Relaxed structures: P63/mmc Ti2AlC(0001) on Fm-3m TaN(100)

6 cells of Ti2AlC(0001) on 5 of TaN(100), with [11-20] along [011]; the film is strained by +1.7% and −2.2% in the plane and +0.2% along its normal. The learned potential PET-MAD placed the film on the substrate, for up to three pairs of terminations. DFT then relaxed up to 6 Å on each side of the interface, with the rest of the substrate held and the rest of the film rigid, and the same atoms of each slab alone.

The strained slab of P63/mmc Ti2AlC(0001) alone (12 Al, 12 C and 24 Ti atoms), relaxed in r2SCAN+rVV10:
48
Lattice="3.1032 0 0 0 15.5158 0 0 0 25.6" pbc="T T F"
Ti 2.888 0.48 7.12
Ti 1.336 3.066 7.12
Ti 2.888 5.652 7.12
Ti 1.336 8.238 7.12
Ti 2.888 10.824 7.12
Ti 1.336 13.41 7.12
C 1.336 1.335 8.243
C 2.888 3.921 8.243
C 1.336 6.507 8.243
C 2.888 9.093 8.243
C 1.336 11.679 8.243
C 2.888 14.265 8.243
Ti 2.887 2.193 9.416
Ti 1.336 4.779 9.416
Ti 2.887 7.365 9.416
Ti 1.336 9.951 9.416
Ti 2.888 12.537 9.416
Ti 1.336 15.123 9.416
Al 2.887 0.433 11.683
Al 1.335 3.019 11.683
Al 2.887 5.605 11.683
Al 1.335 8.191 11.683
Al 2.887 10.777 11.683
Al 1.335 13.363 11.683
Ti 2.891 2.167 13.934
Ti 1.339 4.753 13.934
Ti 2.891 7.339 13.934
Ti 1.339 9.925 13.934
Ti 2.891 12.511 13.934
Ti 1.339 15.097 13.934
C 1.34 1.309 15.083
C 2.891 3.895 15.083
C 1.34 6.481 15.083
C 2.891 9.067 15.083
C 1.34 11.653 15.083
C 2.891 14.239 15.083
Ti 2.891 0.454 16.245
Ti 1.339 3.04 16.245
Ti 2.891 5.626 16.245
Ti 1.339 8.212 16.245
Ti 2.891 10.798 16.245
Ti 1.339 13.384 16.245
Al 2.896 2.202 18.482
Al 1.344 4.787 18.482
Al 2.896 7.373 18.482
Al 1.344 9.96 18.482
Al 2.896 12.545 18.482
Al 1.344 15.131 18.482
